Relaxed surfaces of Pt2Si3 (P63/mmc)

Miller indices refer to the conventional cell with roughly a = 3.9 Å, c = 12.0 Å. A slab's termination, or an adsorbate's site, needn't be the most stable one. Unless it was free, the lattice is the bulk crystal's, which may come from another functional.

A (10-10) slab (16 Pt and 24 Si atoms), relaxed in r2SCAN with the first 14 atoms held:
40
Lattice="3.9097 0 0 0 12.011 0 0 0 26.6351" pbc="T T F"
Pt 0 1.644 11.625
Pt 0 4.362 11.625
Si 0 6.784 11.625
Si 0 11.232 11.625
Si 1.955 0.779 12.753
Si 1.955 5.227 12.753
Pt 1.955 7.649 12.753
Pt 1.955 10.367 12.753
Si 0 3.003 13.882
Si 0 9.008 13.882
Pt 1.955 1.644 15.011
Pt 1.955 4.362 15.011
Si 1.955 6.784 15.011
Si 1.955 11.232 15.011
Si 0 9.008 7.194
Si 0 3.003 7.533
Si 1.955 6.798 8.114
Si 1.955 11.219 8.114
Pt 1.955 1.63 8.327
Pt 1.955 4.375 8.327
Si 0 0.725 9.373
Si 0 5.281 9.373
Pt 0 7.659 9.377
Pt 0 10.358 9.377
Si 1.955 3.003 10.493
Si 1.955 9.008 10.453
Si 0 0.767 16.115
Si 0 5.239 16.115
Pt 0 7.655 16.118
Pt 0 10.361 16.118
Si 1.955 3.003 17.35
Si 1.955 9.008 17.256
Pt 0 1.653 18.313
Pt 0 4.352 18.313
Si 0 6.766 18.389
Si 0 11.251 18.389
Pt 1.955 7.637 19.282
Pt 1.955 10.38 19.282
Si 1.955 0.767 19.411
Si 1.955 5.239 19.411
